Relaxed point defects in Ag2CdSnSe2S2 (C2)

Each is one defect in a periodic cell, named by the atoms that it adds and removes. Nearby atoms may have rearranged, and its site needn't be the most stable one. Unless it was free, the lattice is the bulk crystal's, which may come from another functional.

One S vacancy (Ag16Cd8S15Se16Sn8), relaxed in r2SCAN+rVV10:
63
Lattice="5.0877 0 -10.513 -10.8782 0 -5.3678 3.2466 11.6229 21.1373" pbc="T T T"
Ag -3.738 0.364 -14.232
Sn -6.453 0.299 -13.244
Se -3.739 1.565 -9.959
Sn -2.898 2.922 -7.963
S 2.238 1.353 -7.206
S -4.771 4.295 -7.245
Ag 0.138 0.035 -6.888
Ag -6.76 2.835 -6.7
Se -2.079 1.441 -6.046
Cd 2.614 2.936 -5.269
Se 0.512 4.421 -4.591
Se -6.382 1.397 -4.527
Ag -1.554 2.859 -3.861
S -3.604 4.26 -3.323
S 3.209 1.462 -3.242
Sn -5.516 2.904 -2.654
Sn 1.308 0.098 -2.625
S -0.655 1.403 -1.976
Ag -9.655 2.402 -2.023
S -7.536 4.111 -2.006
Ag -2.566 5.691 -1.5
Se -4.659 7.231 -0.761
Se -4.666 1.505 -0.696
Se 2.145 4.559 -0.671
Cd -0.072 3.263 -0.415
Cd -6.769 5.709 -0.108
Se -2.124 4.345 0.758
Ag -4.073 8.637 1.42
Ag -4.16 2.67 1.669
Ag 2.66 5.859 1.715
S -6.071 4.298 1.936
S 0.611 7.31 1.952
Sn -1.23 5.878 2.61
S -3.144 7.207 3.296
Ag -5.271 5.865 3.75
Ag 1.436 8.719 3.871
Se -0.318 4.329 4.441
Se -0.469 10.415 4.699
Cd -9.211 5.834 5.223
Cd -2.518 8.77 5.227
Se 2.109 7.299 6.018
Ag 0.117 5.637 6.719
S -1.815 7.208 7.161
S 4.822 10.126 7.317
Sn -3.751 5.921 7.82
Sn 2.877 8.799 7.94
S -5.706 7.213 8.49
S 0.963 10.212 8.462
Ag -0.963 8.696 9.021
Ag 5.677 11.507 9.239
Se -2.947 10.234 9.85
Se 3.683 7.465 9.972
Cd -5.078 8.809 10.418
Cd 1.552 11.601 10.527
Se -0.437 7.323 11.262
Se 6.483 10.384 11.475
Ag -2.425 11.582 12.065
Ag 4.387 8.951 12.18
S 2.217 10.171 12.555
Sn 0.35 8.757 13.222
S -1.564 10.094 13.896
Cd -0.952 11.617 15.859
Se 3.716 10.284 16.576

One Sn vacancy (Ag16Cd8S16Se16Sn7), relaxed in r2SCAN+rVV10:
63
Lattice="5.0877 0 -10.513 -10.8782 0 -5.3678 3.2466 11.6229 21.1373" pbc="T T T"
Cd -1.651 0.092 -10.649
Se -3.684 1.661 -9.984
S -7.678 1.283 -8.773
Ag -5.421 0.305 -8.666
Se 3.872 0.526 -8.314
Sn -2.886 3.002 -7.952
S -4.771 4.368 -7.257
S 1.813 1.39 -7.157
Se -2.077 1.507 -6.049
Cd -4.151 0.024 -5.316
Cd 2.429 2.875 -5.277
Cd -4.157 5.832 -5.244
Se -6.139 1.656 -4.727
Se 0.454 4.481 -4.535
Ag -1.558 2.855 -3.841
S -9.861 1.398 -3.519
S -3.498 4.348 -3.273
Sn -5.399 2.959 -2.663
Sn 1.277 0.024 -2.618
S -0.584 1.44 -2.006
S -7.302 4.276 -1.927
Ag 4.128 2.84 -1.725
Ag -2.592 5.699 -1.357
Se -4.583 1.493 -0.754
Se 2.144 4.38 -0.772
Se -4.6 7.352 -0.712
Cd 0.094 2.85 0.042
Cd -6.668 5.851 -0.035
Se -2.048 4.28 0.779
Ag -3.969 8.759 1.482
Ag -4.193 2.778 1.558
Ag 2.485 5.473 1.569
S -6.077 4.368 1.945
S 0.585 7.062 2.054
Sn -1.34 5.722 2.75
S -3.181 7.208 3.285
Ag 1.337 3.044 3.62
Ag -5.237 5.839 3.779
Ag 1.523 8.551 3.829
Se -0.478 10.146 4.52
Se -0.534 4.441 4.781
Cd -2.64 8.784 5.239
Se 2.101 7.283 6.065
Ag 0.398 11.516 6.59
Ag -0.037 5.963 6.972
S 4.806 10.11 7.242
S -2.03 7.421 7.323
Sn -3.824 5.895 7.922
Sn 2.935 8.759 7.968
S -5.762 7.246 8.538
S 1.009 10.127 8.553
Ag -0.571 8.309 9.097
Se 3.684 7.397 9.983
Cd -5.668 8.318 10.78
Se 6.268 10.333 11.29
Se -0.566 7.172 11.383
Ag 4.321 8.872 12.168
S 2.132 10.073 12.389
Sn 0.312 8.719 13.211
S -1.596 10.049 13.915
Ag 3.097 11.585 14.042
Se 3.702 10.37 16.452
Ag 0.69 11.543 19.549

One Ag vacancy (Ag15Cd8S16Se16Sn8), relaxed in r2SCAN+rVV10:
63
Lattice="5.0877 0 -10.513 -10.8782 0 -5.3678 3.2466 11.6229 21.1373" pbc="T T T"
Se -3.678 1.543 -9.932
Ag -5.683 0.014 -9.093
Sn -9.587 0.025 -7.96
Sn 3.862 0.069 -7.904
Sn -2.891 2.934 -7.946
S -4.82 4.275 -7.301
S 1.926 1.405 -7.244
Ag -6.716 2.715 -6.684
Se -2.143 1.476 -5.989
Cd -4.284 0.025 -5.286
Cd 2.545 2.897 -5.257
Se 0.484 4.449 -4.595
Se -6.427 1.351 -4.484
Ag -1.52 2.886 -3.817
S -10.132 1.254 -3.452
S -3.568 4.288 -3.377
S 3.168 1.433 -3.261
Sn -5.464 2.897 -2.724
S -0.625 1.416 -1.998
S -7.329 4.311 -2.032
Ag -2.627 5.743 -1.574
Se -4.645 1.521 -0.729
Se 2.098 4.373 -0.703
Cd -6.691 5.799 -0.055
Cd 0.043 2.826 0.058
Se -2.029 4.419 0.669
Ag -4.068 2.902 1.465
Ag 2.619 5.748 1.5
Ag -4.089 8.672 1.469
S -6.076 4.333 1.962
S 0.652 7.239 2.021
Sn -1.255 5.859 2.629
S -3.119 7.264 3.31
Ag 1.524 2.84 3.654
Ag -5.174 5.885 3.738
Ag 1.352 8.795 3.881
Se -0.454 4.397 4.56
Se 6.256 7.324 4.606
Se -0.452 10.465 4.754
Cd -2.438 8.799 5.277
Se 2.123 7.323 5.983
Ag 0.104 5.786 6.764
Ag -6.645 8.717 6.781
S -1.891 7.239 7.257
S 4.791 10.117 7.285
Sn -3.787 5.853 7.891
Sn 2.851 8.795 7.948
S 0.987 10.244 8.374
S -5.702 7.209 8.553
Ag -0.923 8.793 9.016
Se -3.011 10.245 9.837
Se 3.651 7.358 9.908
Cd 1.588 11.576 10.444
Cd 1.583 5.81 10.541
Cd -5.061 8.718 10.531
Se -0.478 7.352 11.224
Se 6.27 10.214 11.319
S 2.203 10.153 12.512
Sn 0.314 8.775 13.192
S -1.602 10.111 13.861
Ag 3.159 11.582 14.348
Se 3.734 10.226 16.576
Ag 0.618 11.588 19.621

P in place of one S atom (Ag12Cd6PS11Se12Sn6, charge +1), loosely relaxed in r2SCAN+rVV10:
48
Lattice="4.1672 -8.7172 5.3122 4.1672 8.7172 5.3122 -5.0877 0 10.513" pbc="T T T"
Ag 1.528 -2.72 3.438
Ag 2.277 2.391 3.893
Se -0.467 -1.306 4.506
Cd 4.055 -5.636 5.208
Se 1.896 -4.157 5.685
Se 2.054 1.339 6.21
Ag -0.039 -0.315 6.921
S -1.893 1.382 7.203
S 4.869 4.247 7.196
S 4.8 -1.626 7.266
P 4.508 -6.641 7.572
Sn 2.841 -2.982 7.706
Sn 2.96 2.971 7.948
Sn 2.796 -8.495 7.975
S 1.048 -1.678 8.693
S 1.041 4.251 8.706
Ag 5.626 -0.102 9.033
Ag -0.992 2.792 9.041
Se 3.863 -5.005 9.199
Ag -1.236 -2.749 9.196
Se 3.748 1.547 9.903
Se -3.027 -1.051 10.102
Cd 1.54 -5.928 10.512
Cd 1.639 0.081 10.482
Cd 1.685 5.865 10.625
Se -0.417 -4.296 11.197
Se 6.312 -1.296 11.315
Se -0.428 1.553 11.311
Ag 4.313 2.903 12.109
S 2.277 -1.584 12.339
Ag -2.737 0.515 12.312
S 2.355 4.413 12.634
Ag 4.475 -2.599 12.652
Sn 0.349 -2.823 13.133
Sn 0.489 2.992 13.221
Sn 0.338 -8.601 13.258
S -1.506 -1.351 13.72
S 4.897 1.314 13.922
S -1.396 4.367 13.915
Ag 3.099 -0.426 14.38
Se 1.16 -4.286 15.048
Se 1.225 1.414 15.096
Cd -0.893 -0.016 15.847
Cd -0.835 5.923 15.893
Se 3.717 -1.458 16.723
Ag 1.686 -3.126 17.346
Ag 1.803 2.765 17.268
S 2.56 1.4 19.203

P in place of one S atom (Ag32Cd16PS31Se32Sn16, charge -1), relaxed in r2SCAN+rVV10:
128
Lattice="5.0877 11.6229 -10.513 -5.0877 11.6229 10.513 15.966 0 -5.1452" pbc="T T T"
S 17.878 13.013 -12.328
Ag 15.935 11.492 -11.937
Se 13.911 13.136 -11.167
Cd 18.453 8.759 -10.43
Cd 11.817 11.681 -10.431
Cd 18.489 14.567 -10.412
Se 16.379 10.233 -9.669
Se 9.691 13.087 -9.724
Se 16.399 16.056 -9.69
Ag 7.542 11.382 -9.078
Ag 14.373 8.615 -8.917
Ag 14.381 14.454 -8.924
S 12.426 10.125 -8.484
P 5.92 13.065 -8.518
S 12.412 15.952 -8.502
Sn 3.944 11.809 -7.889
Sn 10.535 8.757 -7.813
Sn 10.508 14.59 -7.842
Sn 17.216 17.504 -7.762
S 8.643 10.134 -7.216
S 8.652 15.994 -7.157
S 15.368 7.244 -7.105
S 15.346 13.048 -7.105
S 15.331 18.873 -7.098
Ag 6.581 14.574 -6.79
Ag 13.409 5.745 -6.708
Ag 6.584 8.781 -6.715
Ag 13.361 11.57 -6.686
Ag 13.363 17.375 -6.689
Se 11.372 7.312 -5.892
Se 4.549 10.248 -5.926
Se 11.334 13.148 -5.908
Se 4.586 16.121 -5.911
Se 11.363 18.977 -5.878
Cd 9.201 11.687 -5.263
Cd 9.273 5.839 -5.184
Cd 9.28 17.48 -5.184
Cd 15.944 20.407 -5.113
Se 7.158 13.23 -4.56
Se 13.895 4.452 -4.464
Se 7.187 7.354 -4.535
Se 13.883 16.048 -4.452
Se 7.17 18.954 -4.498
Se 13.889 10.251 -4.45
Se 13.882 21.865 -4.358
Ag 5.194 11.618 -3.782
Ag 5.165 5.791 -3.738
Ag 11.834 8.703 -3.687
Ag 11.851 14.473 -3.681
Ag 5.17 17.386 -3.659
Ag 11.937 2.861 -3.612
Ag 11.867 20.302 -3.623
S 3.174 7.26 -3.314
S 9.845 10.17 -3.285
S 3.169 13.06 -3.285
S 3.154 18.839 -3.309
S 9.87 21.763 -3.251
S 9.89 4.314 -3.228
S 9.869 15.936 -3.23
Sn 7.981 2.971 -2.564
Sn 1.298 5.884 -2.632
Sn 7.976 8.788 -2.586
Sn 1.282 11.692 -2.626
Sn 7.984 14.557 -2.558
Sn 7.985 20.405 -2.572
Sn 14.676 5.889 -2.522
S 6.069 4.323 -1.923
S 12.781 7.266 -1.877
S 6.094 10.172 -1.932
S 12.809 13.057 -1.858
S 6.099 15.935 -1.88
S 12.781 18.814 -1.851
S 6.11 21.785 -1.902
Ag 4.137 8.661 -1.493
Ag 10.833 11.555 -1.475
Ag 4.114 14.464 -1.462
Ag 4.221 20.205 -1.528
Ag 4.085 2.837 -1.389
Ag 10.829 5.752 -1.414
Ag 10.817 17.319 -1.413
Se 2.117 21.747 -0.824
Se 2.063 4.43 -0.71
Se 2.105 10.242 -0.698
Se 2.089 16.055 -0.694
Se 8.812 18.947 -0.652
Se 8.795 7.35 -0.646
Se 8.817 13.128 -0.622
Cd 6.703 5.845 0.038
Cd 0.016 8.758 0.011
Cd 0.007 14.559 0.007
Cd 0.028 2.852 0.11
Cd 13.415 8.75 0.109
Cd 6.721 11.64 0.07
Cd 6.715 17.475 0.063
Se 4.622 7.344 0.752
Se 11.33 10.251 0.772
Se 4.631 13.139 0.768
Se 11.338 16.044 0.825
Se 4.621 18.945 0.759
Ag 2.594 5.728 1.506
Ag 2.602 11.553 1.541
Ag 2.581 17.376 1.539
Ag 9.312 8.681 1.593
Ag 9.302 14.473 1.598
S 0.625 7.238 1.975
S 0.634 13.048 1.98
S 7.33 15.952 2.024
S 0.624 18.871 1.992
S 7.339 10.165 2.066
Sn -1.265 11.687 2.635
Sn -1.263 17.492 2.628
Sn 5.453 8.775 2.691
Sn 12.137 11.685 2.723
Sn 5.447 14.579 2.705
S 3.554 15.958 3.348
S 3.555 10.138 3.356
S 10.261 13.057 3.392
Ag 1.579 8.654 3.783
Ag 1.585 14.469 3.797
Ag 8.351 11.523 3.925
Se -0.451 10.236 4.564
Se 6.288 13.159 4.641
Se -0.45 16.048 4.562
Cd 4.186 11.683 5.303
Cd -2.536 14.561 5.269
Se 2.078 13.137 6.023
Ag 0.032 11.562 6.799
S -1.923 13.058 7.248

P in place of one S atom (Ag32Cd16PS31Se32Sn16, atomic moments summing to 0.7 μB), relaxed in r2SCAN+rVV10:
128
Lattice="5.0877 11.6229 -10.513 -5.0877 11.6229 10.513 15.966 0 -5.1452" pbc="T T T"
Sn 19.776 11.74 -13.082
S 17.816 13.018 -12.377
Ag 15.86 11.513 -11.952
Se 13.884 13.169 -11.168
Cd 11.814 11.667 -10.474
Cd 18.476 8.789 -10.436
Cd 18.481 14.529 -10.431
Se 9.744 13.177 -9.76
Se 16.379 10.242 -9.702
Se 16.441 16.081 -9.721
Ag 14.422 14.501 -8.954
Ag 14.351 8.645 -8.939
Ag 7.633 11.812 -8.785
P 5.678 13.181 -8.662
S 12.412 10.163 -8.488
S 12.439 15.978 -8.482
Sn 10.515 8.798 -7.839
Sn 17.228 11.688 -7.785
Sn 10.553 14.609 -7.815
S 8.626 10.168 -7.171
S 8.636 15.945 -7.156
S 15.359 7.264 -7.131
S 15.334 13.056 -7.128
S 15.381 18.901 -7.11
Ag 13.339 5.835 -6.79
Ag 6.694 14.317 -6.829
Ag 6.592 8.743 -6.747
Ag 13.386 11.544 -6.657
Ag 13.4 17.427 -6.68
Se 4.665 15.938 -6.053
Se 4.575 10.278 -5.973
Se 11.333 7.365 -5.898
Se 11.367 13.147 -5.896
Se 11.336 18.961 -5.914
Cd 15.869 3.002 -5.24
Cd 9.251 5.854 -5.226
Cd 9.287 11.649 -5.183
Cd 15.953 14.569 -5.158
Cd 9.246 17.488 -5.202
Cd 15.934 20.389 -5.096
Se 13.795 4.519 -4.525
Se 7.184 7.382 -4.545
Se 7.185 13.14 -4.514
Se 13.873 16.064 -4.459
Se 7.123 18.932 -4.514
Se 13.863 10.219 -4.429
Se 13.811 21.816 -4.414
Ag 5.188 5.802 -3.771
Ag 5.148 11.58 -3.758
Ag 5.083 17.294 -3.846
Ag 11.877 2.866 -3.671
Ag 11.874 14.469 -3.665
Ag 11.852 8.61 -3.616
Ag 11.768 20.258 -3.646
S 9.863 4.327 -3.266
S 3.183 7.268 -3.34
S 3.158 13.052 -3.296
S 9.883 15.949 -3.254
S 9.804 21.756 -3.256
S 9.899 10.144 -3.202
S 3.21 18.857 -3.244
Sn 1.292 5.915 -2.667
Sn 7.962 2.983 -2.584
Sn 14.699 5.857 -2.566
Sn 7.983 8.788 -2.578
Sn 7.988 14.592 -2.583
Sn 1.284 17.501 -2.621
Sn 7.918 20.39 -2.581
Sn 14.686 11.689 -2.517
Sn 14.69 17.494 -2.514
S 6.084 15.962 -1.96
S 6.07 4.354 -1.931
S 6.09 10.155 -1.927
S 12.788 18.851 -1.863
S 6.03 21.744 -1.881
S 12.837 7.214 -1.802
S 12.786 13.037 -1.841
Ag 4.085 2.888 -1.452
Ag 10.819 5.746 -1.468
Ag 4.123 8.651 -1.497
Ag 4.134 14.462 -1.485
Ag 10.802 17.375 -1.439
Ag 3.912 20.408 -1.421
Ag 10.84 11.516 -1.332
Se 2.05 4.458 -0.738
Se 8.801 7.325 -0.657
Se 2.092 10.242 -0.714
Se 8.799 13.139 -0.66
Se 2.091 16.035 -0.705
Se 8.778 18.954 -0.66
Se 2.019 22.022 -0.53
Cd 0.005 8.767 0
Cd 6.703 11.665 0.05
Cd 6.667 17.488 0.014
Cd 6.702 5.849 0.051
Se 4.611 7.339 0.739
Se 4.608 13.142 0.746
Se 4.602 18.994 0.734
Se 11.342 16.073 0.789
Se 11.363 10.197 0.881
Ag 2.619 5.713 1.512
Ag 2.58 11.563 1.52
Ag 9.289 14.54 1.511
Ag 2.619 17.381 1.503
Ag 9.263 8.644 1.573
S 0.636 7.219 1.949
S 7.322 10.16 2.027
S 0.608 13.052 1.956
S 7.293 15.973 1.982
S 0.631 18.847 1.98
Sn 5.431 8.785 2.67
Sn 5.426 14.588 2.677
Sn 12.118 11.729 2.775
S 3.535 10.145 3.334
S 10.18 13.073 3.316
S 3.528 15.949 3.334
Ag 1.576 8.635 3.768
Ag 1.565 14.446 3.789
Ag 8.293 11.521 3.894
Se -0.426 10.253 4.552
Se 6.255 13.153 4.607
Se -0.456 16.043 4.556
Cd -2.489 8.76 5.292
Cd 4.154 11.685 5.291
Cd -2.543 14.562 5.264
Se 2.047 13.135 6.022
Ag 0.024 11.544 6.814
S -1.933 13.056 7.248

Lu in place of one Sn atom (Ag12Cd6LuS12Se12Sn5, charge -1), loosely relaxed in r2SCAN+rVV10:
48
Lattice="4.1672 -8.7172 5.3122 4.1672 8.7172 5.3122 -5.0877 0 10.513" pbc="T T T"
S 0.738 1.53 1.894
Ag 1.543 -3.006 3.796
Ag 1.615 2.812 3.815
Se -0.43 -1.444 4.617
Cd 4.103 0.087 5.308
Se 2.096 -4.312 6.023
Se 2.013 1.521 6.072
Ag -0.01 -0.136 6.82
S 4.771 -1.475 7.234
S -1.928 1.456 7.211
S 4.806 4.329 7.235
Lu 2.899 -8.568 7.942
Sn 2.899 -2.843 7.939
Sn 2.897 3.017 7.938
S 0.99 4.333 8.643
S 1.025 -1.482 8.653
Ag -0.941 -3.013 9.018
Ag 5.775 -0.128 9.087
Ag -0.946 2.787 9.071
Se 3.703 -4.321 9.847
Se -2.954 -1.387 9.769
Se 3.774 1.536 9.821
Cd 1.558 -5.71 10.57
Cd 1.688 0.089 10.571
Cd 1.635 5.907 10.584
Se -0.522 -4.251 11.311
Se 6.231 -1.45 11.274
Se -0.447 1.48 11.294
Ag -2.526 -0.108 12.039
Ag 4.241 -3.018 12.075
Ag 4.213 2.811 12.085
S 2.278 -1.484 12.511
S 2.24 4.324 12.511
Sn 0.352 -8.619 13.196
Sn 0.352 -2.784 13.192
Sn 0.356 2.976 13.194
S -1.571 -1.482 13.878
S -1.521 4.334 13.877
S 5.045 1.504 14.001
Ag 3.204 -0.123 14.37
Se 1.229 -4.247 15.075
Se 1.148 1.485 15.105
Cd -0.851 -5.708 15.815
Cd -0.92 5.911 15.811
Se 3.667 -1.401 16.632
Ag 1.655 2.781 17.332
Ag 1.633 -3.018 17.37
S 2.627 1.445 19.19

Lu in place of one Sn atom (Ag12Cd6LuS12Se12Sn5, charge +1), loosely relaxed in r2SCAN+rVV10:
48
Lattice="4.1672 -8.7172 5.3122 4.1672 8.7172 5.3122 -5.0877 0 10.513" pbc="T T T"
S 0.762 1.551 2.052
Ag 1.665 -3.164 3.689
Lu -0.941 0.941 3.809
Ag 1.546 3.14 3.78
Cd 4.309 6.038 5.56
Se 2.103 1.479 5.866
Se 2.113 -4.3 6.006
S -1.959 1.24 6.681
Se 2.565 7.458 7.126
S 4.852 -1.615 7.249
Ag 0.225 0.203 7.162
S 4.824 4.117 7.22
Sn 2.857 2.883 7.893
Sn 2.902 -2.86 7.961
S 0.864 4.126 8.439
S 0.986 -1.547 8.683
Ag 5.694 0.215 8.652
Ag -1.085 2.493 8.693
Ag -0.982 -3.073 9.036
Se 3.422 6.919 9.302
Se -2.868 -1.295 9.767
Se 3.686 1.436 9.829
Se 3.587 -4.242 10.022
Cd 1.186 -5.441 10.429
Cd 1.284 5.653 10.444
Cd 1.523 0.091 10.65
Se -0.527 1.655 11.23
Se -0.802 -4.183 11.428
Ag 4.122 2.957 11.92
Ag 4.53 -2.68 12.103
Ag -2.463 -0.016 12.065
S 2.295 -1.478 12.5
S 2.152 4.39 12.469
Sn 0.365 -2.776 13.219
Sn 0.28 3.042 13.243
S 5.101 1.682 13.823
S -1.579 -1.483 13.878
S -1.484 4.53 14.044
Ag 3.447 -0.077 14.267
Se 1.278 -4.43 14.952
Se 1.218 1.433 15
Cd -0.849 -0.012 15.824
Cd -0.831 -5.748 15.931
Se 3.484 -1.458 16.495
Ag 1.614 -3.324 17.283
Ag 1.682 2.473 17.355
Sn 4.528 -0.073 18.362
S 2.758 1.329 19.283

Lu in place of one Sn atom (Ag12Cd6LuS12Se12Sn5, charge +3), loosely relaxed in r2SCAN+rVV10:
48
Lattice="4.1672 -8.7172 5.3122 4.1672 8.7172 5.3122 -5.0877 0 10.513" pbc="T T T"
S 0.712 1.599 2.026
Ag 1.685 -3.093 3.687
Lu -0.977 0.869 3.785
Ag 1.558 3.078 3.802
Cd 4.264 6.006 5.552
Se 2.126 1.461 5.876
Se 2.138 -4.311 5.964
S -1.935 1.21 6.688
S 4.878 -1.639 7.242
Ag 0.26 0.177 7.161
S 4.829 4.14 7.24
Se 2.548 7.431 7.162
Sn 2.863 2.891 7.893
Sn 2.918 -2.86 7.965
S 0.831 4.071 8.429
Ag 5.635 0.238 8.645
S 0.967 -1.594 8.679
Ag -1.092 2.409 8.763
Ag -1.106 -3.024 9.021
Se 3.417 6.868 9.328
Se -2.916 -1.276 9.804
Se 3.679 1.459 9.858
Se 3.662 -4.23 10.027
Cd 1.296 5.575 10.426
Cd 1.303 -5.411 10.569
Cd 1.508 0.072 10.612
Se -0.569 1.58 11.271
Se -0.764 -4.153 11.392
Ag 4.227 3.011 11.914
Ag 4.461 -2.71 12.163
Ag -2.556 0.012 12.2
S 2.296 -1.474 12.507
S 2.159 4.346 12.47
Sn 0.362 8.617 13.015
Sn 0.373 -2.803 13.229
Sn 0.263 3.023 13.24
S -1.561 -1.486 13.895
S 5.053 1.782 13.893
S -1.508 4.521 14.006
Ag 3.376 0.064 14.129
Se 1.307 -4.421 14.966
Se 1.208 1.466 15.03
Cd -0.815 -5.779 15.818
Cd -0.824 -0.024 15.852
Se 3.544 -1.418 16.355
Ag 1.761 -3.207 17.231
Ag 1.68 2.554 17.361
S 2.745 1.298 19.214

Lu in place of one Sn atom (Ag12Cd6LuS12Se12Sn5, atomic moments summing to 0.7 μB), loosely relaxed in r2SCAN+rVV10:
48
Lattice="4.1672 -8.7172 5.3122 4.1672 8.7172 5.3122 -5.0877 0 10.513" pbc="T T T"
Ag 1.645 -3.145 3.425
Ag 1.376 2.862 3.614
Se -0.193 -1.666 4.624
Cd 3.873 5.764 5.155
Cd 4.048 -0.039 5.326
Cd 3.927 -5.922 5.571
Se 1.973 1.481 5.89
Se 2.089 -4.097 5.957
Ag 0.006 -0.195 6.744
S 4.663 4.223 7.044
S 4.955 -1.58 7.125
S -1.786 1.44 7.271
S 3.65 -7.252 7.817
Sn 2.991 -2.782 7.941
Sn 2.852 2.835 7.865
S 1.674 -6.778 8.45
S 1.103 -1.418 8.634
S 1.062 4.217 8.731
Ag 5.743 -0.158 8.959
Ag -1.154 3.062 9.035
Ag -1.023 -2.603 9.231
Se -3.265 -1.399 9.774
Se 3.798 1.496 9.835
Se 3.888 -4.063 9.951
Cd 1.754 0.002 10.647
Cd 1.909 -5.581 10.773
Cd 2.119 5.425 10.755
Se -0.396 -4.332 11.208
Se -0.31 1.595 11.177
Se 6.22 -1.29 11.291
Ag -1.933 -0.33 11.647
Ag 4.275 2.994 11.951
Ag 4.474 -2.878 12.317
S 2.235 -1.686 12.534
S 2.314 4.227 12.92
Sn 0.301 -2.993 13.25
Sn 0.292 2.913 13.268
S -1.673 4.317 13.57
S -1.545 -1.522 13.785
Lu 6.181 -0.633 13.851
Ag 2.386 -0.24 14.517
Se 0.97 -4.371 15.284
Se 0.99 1.637 15.365
Se 4.287 -1.35 15.92
Ag 2.226 -2.665 16.943
Ag 1.784 3.048 17.63
Sn 4.461 0.137 18.334
S 2.55 1.463 19.319

Lu in place of one Sn atom (Ag12Cd6LuS12Se12Sn5, charge +2, atomic moments summing to 0.8 μB), loosely relaxed in r2SCAN+rVV10:
48
Lattice="4.1672 -8.7172 5.3122 4.1672 8.7172 5.3122 -5.0877 0 10.513" pbc="T T T"
S 0.723 1.549 2.034
Ag 1.672 -3.146 3.694
Ag 1.577 3.09 3.743
Lu -0.883 0.946 3.908
Cd 4.245 6.027 5.537
Se 2.098 1.506 5.87
Se 2.094 -4.294 6.009
S -1.943 1.259 6.723
Se 2.547 7.467 7.089
S 4.842 -1.61 7.18
Ag 0.251 0.232 7.211
S 4.842 4.137 7.208
Sn 2.883 2.906 7.916
Sn 2.906 -2.834 7.954
S 0.87 4.107 8.505
Ag 5.642 0.242 8.551
S 0.982 -1.548 8.699
Ag -1.067 2.486 8.743
Ag -1.041 -3.02 9.026
Se 3.438 6.931 9.299
Se -2.914 -1.292 9.791
Se 3.707 1.442 9.864
Se 3.643 -4.233 9.999
Cd 1.265 -5.393 10.488
Cd 1.365 5.663 10.487
Cd 1.54 0.089 10.656
Se -0.544 1.611 11.253
Se -0.772 -4.173 11.399
Ag 4.186 2.921 11.992
Ag -2.509 -0.02 12.119
Ag 4.474 -2.766 12.181
S 2.295 -1.512 12.508
S 2.191 4.354 12.49
Sn 0.367 -2.817 13.227
Sn 0.282 3.038 13.224
S -1.572 -1.503 13.875
S 5.092 1.679 13.914
S -1.48 4.524 14.004
Ag 3.369 -0.043 14.226
Se 1.269 -4.429 14.975
Se 1.215 1.464 14.999
Cd -0.861 0.023 15.783
Cd -0.848 -5.751 15.899
Se 3.54 -1.438 16.463
Ag 1.675 -3.238 17.261
Ag 1.668 2.504 17.347
Sn 4.526 -0.051 18.371
S 2.737 1.33 19.257

Ga in place of one Sn atom (Ag12Cd6GaS12Se12Sn5, charge +1), loosely relaxed in r2SCAN+rVV10:
48
Lattice="4.1672 -8.7172 5.3122 4.1672 8.7172 5.3122 -5.0877 0 10.513" pbc="T T T"
S 0.631 1.539 1.969
Ag 1.528 -2.961 3.732
Ag 1.547 2.956 3.784
Se 2.111 1.507 5.95
Se 2.065 -4.196 5.997
Se 2.439 7.215 6.79
S -1.969 1.319 6.997
S 4.837 -1.543 7.174
Ag 0.222 0.279 7.281
S 4.88 4.167 7.288
Ga 2.896 -8.06 7.945
Sn 2.896 -2.768 7.94
Sn 2.899 2.924 7.94
Ag 5.571 0.269 8.609
S 0.916 4.163 8.594
S 0.956 -1.541 8.709
Ag -1.021 2.532 8.951
Ag -0.965 -3.152 9.076
Se 3.359 7.212 9.092
Se -2.866 -1.372 9.803
Se 3.724 -4.183 9.894
Se 3.689 1.508 9.932
Cd 1.58 -5.604 10.53
Cd 1.418 5.831 10.484
Cd 1.547 0.089 10.629
Se -0.563 1.531 11.348
Se -0.567 -4.342 11.374
Ag -2.612 -0.116 12.095
Ag 4.232 2.944 12.107
Ag 4.268 -2.95 12.161
S 2.215 4.398 12.437
S 2.258 -1.477 12.517
Sn 0.354 -8.706 13.196
Sn 0.353 -2.817 13.197
Sn 0.352 3.036 13.196
S -1.553 -1.482 13.886
S 5.16 1.535 13.921
S -1.51 4.394 13.964
Ag 3.313 -0.119 14.317
Se 1.272 -4.343 15.021
Se 1.271 1.537 15.049
Cd -0.835 0.09 15.767
Cd -0.877 -5.608 15.863
Cd -0.706 5.834 15.909
Se 3.575 -1.386 16.6
Ag 1.663 -3.163 17.324
Ag 1.727 2.533 17.447
S 2.673 1.314 19.397
